Relaxed structures: Li2FeTe2

Biaxial strain was applied to Li2FeTe2 in the (001) plane. Positive strain is tensile. Indices refer to the conventional cell of the ordered crystal (P-4m2). The atoms and the rest of the lattice relaxed, so that the only stress is the imposed one.

Li2FeTe2 (P-4m2), spin-polarized, not the ground state, relaxed in PBEsol (VASP):
{"group": "P-4m2", "cell": {"a": 4.306, "c": 6.59}, "sites": [["Fe", "1c", 0.5, 0.5, 0.5], ["Li", "1a", 0, 0, 0], ["Li", "1d", 0, 0, 0.5], ["Te", "2g", 0, 0.5, 0.2638]]}

Li2FeTe2 (P-4m2), -1% biaxial strain in the (001) plane, spin-polarized, not the ground state, relaxed in PBE (Quantum ESPRESSO):
{"group": "P-4m2", "cell": {"a": 4.365, "c": 6.725}, "sites": [["Fe", "1c", 0.5, 0.5, 0.5], ["Li", "1a", 0, 0, 0], ["Li", "1d", 0, 0, 0.5], ["Te", "2g", 0, 0.5, 0.2637]]}

Li2FeTe2 (P-4m2), -1% biaxial strain in the (001) plane, spin-polarized, not the ground state, relaxed in PBEsol (VASP):
{"group": "P-4m2", "cell": {"a": 4.263, "c": 6.655}, "sites": [["Fe", "1c", 0.5, 0.5, 0.5], ["Li", "1a", 0, 0, 0], ["Li", "1d", 0, 0, 0.5], ["Te", "2g", 0, 0.5, 0.2635]]}

Li2FeTe2 (P-4m2), -0.5% biaxial strain in the (001) plane, spin-polarized, not the ground state, relaxed in PBE (Quantum ESPRESSO):
{"group": "P-4m2", "cell": {"a": 4.388, "c": 6.69}, "sites": [["Fe", "1c", 0.5, 0.5, 0.5], ["Li", "1a", 0, 0, 0], ["Li", "1d", 0, 0, 0.5], ["Te", "2g", 0, 0.5, 0.2638]]}

Li2FeTe2 (P-4m2), -0.5% biaxial strain in the (001) plane, spin-polarized, not the ground state, relaxed in PBEsol (VASP):
{"group": "P-4m2", "cell": {"a": 4.285, "c": 6.623}, "sites": [["Fe", "1c", 0.5, 0.5, 0.5], ["Li", "1a", 0, 0, 0], ["Li", "1d", 0, 0, 0.5], ["Te", "2g", 0, 0.5, 0.2636]]}

Li2FeTe2 (P-4m2), +0.5% biaxial strain in the (001) plane, spin-polarized, not the ground state, relaxed in PBE (Quantum ESPRESSO):
{"group": "P-4m2", "cell": {"a": 4.432, "c": 6.627}, "sites": [["Fe", "1c", 0.5, 0.5, 0.5], ["Li", "1a", 0, 0, 0], ["Li", "1d", 0, 0, 0.5], ["Te", "2g", 0, 0.5, 0.2644]]}

Li2FeTe2 (P-4m2), +0.5% biaxial strain in the (001) plane, spin-polarized, not the ground state, relaxed in PBEsol (VASP):
{"group": "P-4m2", "cell": {"a": 4.328, "c": 6.558}, "sites": [["Fe", "1c", 0.5, 0.5, 0.5], ["Li", "1a", 0, 0, 0], ["Li", "1d", 0, 0, 0.5], ["Te", "2g", 0, 0.5, 0.264]]}

Li2FeTe2 (P-4m2), +1% biaxial strain in the (001) plane, spin-polarized, not the ground state, relaxed in PBE (Quantum ESPRESSO):
{"group": "P-4m2", "cell": {"a": 4.454, "c": 6.598}, "sites": [["Fe", "1c", 0.5, 0.5, 0.5], ["Li", "1a", 0, 0, 0], ["Li", "1d", 0, 0, 0.5], ["Te", "2g", 0, 0.5, 0.2647]]}

Li2FeTe2 (P-4m2), +1% biaxial strain in the (001) plane, spin-polarized, not the ground state, relaxed in PBEsol (VASP):
{"group": "P-4m2", "cell": {"a": 4.349, "c": 6.526}, "sites": [["Fe", "1c", 0.5, 0.5, 0.5], ["Li", "1a", 0, 0, 0], ["Li", "1d", 0, 0, 0.5], ["Te", "2g", 0, 0.5, 0.2642]]}

Li2FeTe2 (P-4m2), +1% biaxial strain in the (001) plane, other dimensions held, spin-polarized, not the ground state, relaxed in PBE (Quantum ESPRESSO):
{"group": "P-4m2", "cell": {"a": 4.454, "c": 6.658}, "sites": [["Fe", "1c", 0.5, 0.5, 0.5], ["Li", "1a", 0, 0, 0], ["Li", "1d", 0, 0, 0.5], ["Te", "2g", 0, 0.5, 0.266]]}

Li2FeTe2 (P-4m2), +1% biaxial strain in the (001) plane, other dimensions held, spin-polarized, not the ground state, relaxed in PBEsol (VASP):
{"group": "P-4m2", "cell": {"a": 4.349, "c": 6.59}, "sites": [["Fe", "1c", 0.5, 0.5, 0.5], ["Li", "1a", 0, 0, 0], ["Li", "1d", 0, 0, 0.5], ["Te", "2g", 0, 0.5, 0.2656]]}
